Relaxed structures from a DFT study of gaseous Ru(acac)2(CO)2; name: bis(acetylacetonato)dicarbonylruthenium

They can include metastable forms and fragments. An ion may have rearranged or come apart. Learned potentials proposed many of the starting structures.

The cation of Ru(acac)2(CO)2 (12 C, 14 H, 6 O and 1 Ru atoms, charge +1, doublet), relaxed in ωB97X-D3(BJ):
33
pbc="F F F"
Ru -1.301 0.662 -0.519
C 1.524 0.522 2.669
C 0.873 0.955 1.389
O -0.327 0.543 1.226
C 1.556 1.791 0.482
C 0.969 2.447 -0.607
C 1.725 3.487 -1.378
O -0.245 2.262 -1.006
H 1.46 -0.573 2.753
H 0.962 0.948 3.515
H 2.571 0.842 2.733
H 2.578 2.07 0.737
H 1.775 3.182 -2.435
H 2.739 3.638 -0.99
H 1.171 4.438 -1.339
C 1.755 -2.188 -1.356
C 0.455 -1.63 -0.857
O 0.166 -0.461 -1.289
C -0.376 -2.392 -0.011
C -1.701 -2.076 0.313
C -2.574 -3.06 1.034
O -2.29 -0.972 -0.006
H 2.561 -1.471 -1.137
H 1.701 -2.292 -2.451
H 1.989 -3.162 -0.911
H -0.014 -3.376 0.286
H -2.935 -2.6 1.967
H -2.046 -3.993 1.265
H -3.457 -3.279 0.415
C -2.218 0.785 -2.264
O -2.72 0.878 -3.267
C -2.746 1.743 0.284
O -3.58 2.334 0.756

The anion of Ru(acac)2(CO)2 (12 C, 14 H, 6 O and 1 Ru atoms, charge -1, doublet), relaxed in ωB97X-D3(BJ):
33
pbc="F F F"
Ru -0.493 1.913 -0.787
C 1.954 -1.731 -1.001
C 1.596 -0.341 -0.502
O 0.843 0.312 -1.283
C 2.099 0.077 0.739
C 1.905 1.367 1.321
C 2.485 1.597 2.714
O 1.3 2.327 0.807
H 2.385 -1.65 -2.011
H 1.022 -2.314 -1.081
H 2.66 -2.255 -0.341
H 2.704 -0.64 1.299
H 1.648 1.604 3.432
H 3.205 0.821 3.016
H 2.964 2.587 2.751
C -2.412 -1.857 -2.608
C -2.041 -0.828 -1.543
O -1.989 0.359 -1.914
C -1.78 -1.318 -0.227
C -1.37 -0.54 0.866
C -1.198 -1.217 2.217
O -1.102 0.697 0.869
H -2.697 -2.833 -2.186
H -3.231 -1.462 -3.228
H -1.535 -1.997 -3.262
H -1.926 -2.386 -0.051
H -0.138 -1.138 2.504
H -1.791 -0.672 2.969
H -1.499 -2.275 2.208
C 0.109 2.945 -2.18
O 0.496 3.58 -3.069
C -1.704 3.224 -0.362
O -2.469 4.045 -0.073
